Relaxed point defects in NaYTe2 (R-3m)

Each is one defect in a periodic cell, named by the atoms that it adds and removes. Nearby atoms may have rearranged, and its site needn't be the most stable one. Unless it was free, the lattice is the bulk crystal's, which may come from another functional.

One interstitial H atom (HNa12Te24Y12, charge +1), loosely relaxed in r2SCAN:
49
Lattice="-8.8516 2.5552 -7.4928 -2.2129 -8.9434 -7.4928 -11.0645 1.2776 7.4928" pbc="T T T"
Y -11.031 -3.717 -11.357
Te -6.703 -6.408 -9.516
Te -13.247 -2.609 -9.511
Te -8.871 -2.555 -9.495
Te -11.254 -6.319 -9.447
Na -17.671 -5.09 -7.537
Na -11.082 -1.288 -7.517
Na -8.814 -5.035 -7.431
Na -13.401 -5.052 -7.334
Te -13.341 -0.031 -5.559
Te -8.869 -7.663 -5.53
Te -4.409 -7.67 -5.506
Te -19.922 -3.827 -5.516
Te -15.532 -3.828 -5.477
Te -11.074 -3.823 -5.511
Te -6.616 -3.815 -5.499
Te -8.849 0.015 -5.528
Y -6.502 1.217 -3.959
Y -11.159 1.201 -3.876
Y -11.057 -6.377 -3.759
Y -6.638 -6.392 -3.783
Y -13.295 -2.565 -3.752
Y -8.849 -2.554 -3.774
Y -15.507 1.284 -3.755
Y -15.477 -6.384 -3.724
Y -4.416 -2.563 -3.723
Y -17.714 -2.549 -3.727
Te -13.274 -5.102 -1.998
Te -8.833 -5.099 -2.023
Te -15.491 -1.272 -2.004
Te -11.055 -1.266 -2.037
Te -2.217 -1.273 -1.98
Te -6.655 -1.211 -2.041
Te -17.684 2.575 -1.999
Te -13.233 2.554 -2.039
H -7.686 1.61 -1.76
Na -13.233 0.008 -0.073
Na -13.281 -7.654 -0.025
Na -15.506 -3.832 -0.025
Na -11.047 -3.82 -0.038
Na -6.67 -3.839 -0.033
Na -17.7 -0.004 -0.039
Na -4.438 0.012 -0.009
Na -8.911 -0.105 0.084
Te -15.416 1.233 1.928
Te -8.869 -2.568 2.01
Te -13.273 -2.497 1.956
Te -11.074 1.285 2.001
Y -11.055 -1.253 3.764

One interstitial H atom (HNa12Te24Y12, atomic moments summing to 0.6 μB), loosely relaxed in r2SCAN:
49
Lattice="-8.8516 2.5552 -7.4928 -2.2129 -8.9434 -7.4928 -11.0645 1.2776 7.4928" pbc="T T T"
Y -11.06 -3.798 -11.312
Te -6.632 -6.362 -9.497
Te -11.207 -6.28 -9.48
Te -13.278 -2.568 -9.52
Te -8.866 -2.546 -9.509
Na -17.705 -5.113 -7.51
Na -8.831 -5.076 -7.481
Na -11.085 -1.279 -7.523
Na -13.368 -5.05 -7.426
Te -8.866 -7.659 -5.526
Te -4.434 -7.662 -5.54
Te -19.914 -3.829 -5.525
Te -15.513 -3.819 -5.5
Te -11.075 -3.822 -5.514
Te -6.638 -3.824 -5.521
Te -13.307 -0.007 -5.533
Te -8.862 0.011 -5.512
Y -15.507 -6.382 -3.753
Y -11.072 -6.378 -3.768
Y -6.638 -6.38 -3.773
Y -13.286 -2.551 -3.756
Y -17.717 -2.545 -3.755
Y -8.847 -2.548 -3.764
Y -4.434 -2.546 -3.756
Y -15.502 1.287 -3.767
Y -11.103 1.271 -3.813
Y -6.65 1.283 -3.727
Te -13.278 -5.1 -2.012
Te -8.857 -5.111 -2.022
Te -15.492 -1.26 -2.011
Te -11.065 -1.257 -2.021
Te -6.636 -1.339 -2.005
Te -2.217 -1.271 -2.004
Te -17.705 2.568 -2.015
Te -13.277 2.56 -2.027
H -7.392 1.372 -1.804
Na -13.275 -7.66 -0.019
Na -6.657 -3.855 -0.029
Na -15.487 -3.816 -0.02
Na -11.066 -3.824 -0.021
Na -17.704 0.013 -0.016
Na -13.284 0.021 -0.018
Na -8.859 -0.038 0.005
Na -4.454 0.006 -0.04
Te -13.282 -2.524 1.97
Te -8.865 -2.545 1.984
Te -15.504 1.284 1.988
Te -11.075 1.293 1.98
Y -11.071 -1.261 3.736
